Relaxed structures: Im-3m Li(110) on I4/mmm MoSi2(001)

12 cells of Li(110) on 10 of MoSi2(001), with [1-11] along [1-10]; the film is strained by +1.1% and −1.2% in the plane and −0.4% along its normal. The learned potential PET-MAD placed the film on the substrate, for up to three pairs of terminations. DFT then relaxed up to 6 Å on each side of the interface, with the rest of the substrate held and the rest of the film rigid, and the same atoms of each slab alone.

The interface (Li60Mo30Si60), relaxed in r2SCAN+rVV10:
150
Lattice="-6.3958 6.3958 0 -9.5937 -6.3958 0 0 0 35.84" pbc="T T F"
Si -7.992 -4.8 7.11
Si -11.19 -1.602 7.11
Si -7.992 -1.602 7.11
Si -4.794 -1.602 7.11
Si -11.19 1.596 7.11
Si -7.992 1.596 7.11
Si -4.794 1.596 7.11
Si -1.597 1.596 7.11
Si -7.992 4.794 7.11
Si -4.794 4.794 7.11
Mo -9.594 -3.2 8.349
Mo -6.396 -3.2 8.349
Mo -12.792 -0.002 8.349
Mo -9.594 -0.002 8.349
Mo -6.396 -0.002 8.349
Mo -3.198 -0.002 8.349
Mo -9.594 3.196 8.349
Mo -6.396 3.196 8.349
Mo -3.198 3.196 8.349
Mo -6.396 6.394 8.349
Si -7.994 -4.798 9.606
Si -11.192 -1.6 9.606
Si -7.994 -1.6 9.606
Si -4.796 -1.6 9.606
Si -11.192 1.598 9.606
Si -7.994 1.598 9.606
Si -4.796 1.598 9.606
Si -1.598 1.598 9.606
Si -7.994 4.795 9.606
Si -4.796 4.795 9.606
Si -9.594 -3.198 10.909
Si -6.396 -3.198 10.909
Si -12.792 0 10.909
Si -9.594 0 10.909
Si -6.396 0 10.909
Si -3.198 0 10.909
Si 0 0 10.909
Si -9.594 3.198 10.909
Si -6.396 3.198 10.909
Si -3.198 3.198 10.909
Mo -7.995 -4.797 12.18
Mo -11.193 -1.599 12.18
Mo -7.995 -1.599 12.18
Mo -4.797 -1.599 12.18
Mo -11.193 1.599 12.18
Mo -7.995 1.599 12.18
Mo -4.797 1.599 12.18
Mo -1.599 1.599 12.18
Mo -7.995 4.797 12.18
Mo -4.797 4.797 12.18
Si -9.595 -3.198 13.481
Si -6.399 -3.197 13.493
Si -15.985 -0.002 13.5
Si -12.791 -0.002 13.506
Si -9.596 0.003 13.49
Si -6.399 0.004 13.496
Si -3.197 0 13.501
Si -9.595 3.196 13.475
Si -6.393 3.201 13.485
Si -3.197 3.195 13.501
Si -7.988 -4.825 14.816
Si -14.375 -1.594 14.822
Si -11.205 -1.58 14.813
Si -7.996 -1.593 14.8
Si -4.809 -1.572 14.799
Si -11.215 1.599 14.806
Si -7.986 1.587 14.794
Si -4.791 1.58 14.815
Si -1.6 1.581 14.812
Si -7.996 4.821 14.802
Mo -9.592 -3.201 16.019
Mo -9.594 3.215 15.998
Mo -6.401 3.194 16.025
Mo -6.413 -3.194 16.069
Mo -12.789 0.001 16.143
Mo -9.589 0.024 16.051
Mo -6.412 -0.015 16.095
Mo -3.193 0.006 16.131
Mo -3.185 3.186 16.084
Mo -6.396 6.38 16.096
Si -4.755 -1.685 17.305
Si -4.915 1.626 17.339
Si -11.112 1.724 17.34
Si -11.112 -4.772 17.357
Si -8.04 -4.68 17.359
Si -11.087 -1.679 17.353
Si -8.131 -1.609 17.361
Si -8.085 1.745 17.365
Si -7.971 4.683 17.366
Si -4.798 4.684 17.357
Li -9.66 -3.267 19.019
Li -6.442 -2.461 19.029
Li -10.02 0.044 18.988
Li -3.279 2.442 19.034
Li -6.357 3.241 19.003
Li -9.619 3.308 19.017
Li -15.149 -0.006 19.073
Li -7.221 0.233 19.094
Li -12.655 -1.362 19.214
Li -4.558 -0.09 19.175
Li -12.721 1.363 19.177
Li -1.831 -0.1 19.258
Li -8.145 -3.959 21.517
Li -10.379 -1.682 21.531
Li -5.55 1.53 21.541
Li -7.76 3.85 21.54
Li -8.974 1.171 21.599
Li -2.11 2.023 21.597
Li -11.266 3.092 21.571
Li -4.421 4.246 21.587
Li -7.014 -1.192 21.682
Li -3.548 -0.669 21.773
Li -0.014 -0.009 21.819
Li -12.454 0.364 21.801
Li -10.001 -4.084 24.068
Li -6.537 -3.551 24.068
Li -12.133 -1.952 24.068
Li -8.669 -1.419 24.068
Li -5.205 -0.886 24.068
Li -1.74 -0.353 24.068
Li -14.265 0.18 24.068
Li -10.801 0.713 24.068
Li -7.337 1.246 24.068
Li -3.872 1.779 24.068
Li -9.469 3.378 24.068
Li -6.004 3.911 24.068
Li -8.267 -3.829 26.477
Li -10.399 -1.698 26.477
Li -6.934 -1.165 26.477
Li -3.47 -0.632 26.477
Li -12.53 0.434 26.477
Li -9.066 0.967 26.477
Li -5.602 1.5 26.477
Li -2.137 2.033 26.477
Li -11.198 3.099 26.477
Li -7.734 3.632 26.477
Li -4.269 4.165 26.477
Li -6.401 6.297 26.477
Li -10.002 -4.081 28.83
Li -6.537 -3.548 28.83
Li -12.134 -1.949 28.83
Li -8.669 -1.416 28.83
Li -5.205 -0.883 28.83
Li -1.74 -0.35 28.83
Li -14.265 0.183 28.83
Li -10.801 0.716 28.83
Li -7.337 1.249 28.83
Li -3.872 1.782 28.83
Li -9.469 3.381 28.83
Li -6.004 3.914 28.83

The strained slab of Im-3m Li(110) alone (Li60), relaxed in r2SCAN+rVV10:
60
Lattice="-6.3958 6.3958 0 -9.5937 -6.3958 0 0 0 23.04" pbc="T T F"
Li -10.004 -4.079 6.761
Li -6.54 -3.546 6.761
Li -12.136 -1.947 6.761
Li -8.672 -1.414 6.761
Li -5.207 -0.881 6.761
Li -1.743 -0.348 6.761
Li -14.268 0.185 6.761
Li -10.803 0.718 6.761
Li -7.339 1.251 6.761
Li -3.875 1.784 6.761
Li -9.471 3.383 6.761
Li -6.007 3.916 6.761
Li -8.269 -3.825 9.113
Li -10.401 -1.694 9.113
Li -6.937 -1.16 9.113
Li -3.472 -0.627 9.113
Li -12.533 0.438 9.113
Li -9.069 0.971 9.113
Li -5.604 1.504 9.113
Li -2.14 2.037 9.113
Li -11.201 3.103 9.113
Li -7.736 3.636 9.113
Li -4.272 4.169 9.113
Li -6.404 6.301 9.113
Li -10.004 -4.084 11.517
Li -6.539 -3.551 11.517
Li -12.135 -1.952 11.517
Li -8.671 -1.419 11.517
Li -5.207 -0.886 11.517
Li -1.742 -0.353 11.517
Li -14.267 0.18 11.517
Li -10.803 0.713 11.517
Li -7.339 1.246 11.517
Li -3.874 1.779 11.517
Li -9.47 3.378 11.517
Li -6.006 3.911 11.517
Li -8.269 -3.829 13.925
Li -10.401 -1.697 13.925
Li -6.936 -1.164 13.925
Li -3.472 -0.631 13.925
Li -12.533 0.435 13.925
Li -9.068 0.968 13.925
Li -5.604 1.501 13.925
Li -2.139 2.034 13.925
Li -11.2 3.099 13.925
Li -7.736 3.632 13.925
Li -4.271 4.165 13.925
Li -6.403 6.297 13.925
Li -10.004 -4.08 16.279
Li -6.539 -3.547 16.279
Li -12.136 -1.948 16.279
Li -8.671 -1.416 16.279
Li -5.207 -0.883 16.279
Li -1.742 -0.35 16.279
Li -14.268 0.183 16.279
Li -10.803 0.716 16.279
Li -7.339 1.249 16.279
Li -3.874 1.782 16.279
Li -9.471 3.381 16.279
Li -6.006 3.914 16.279
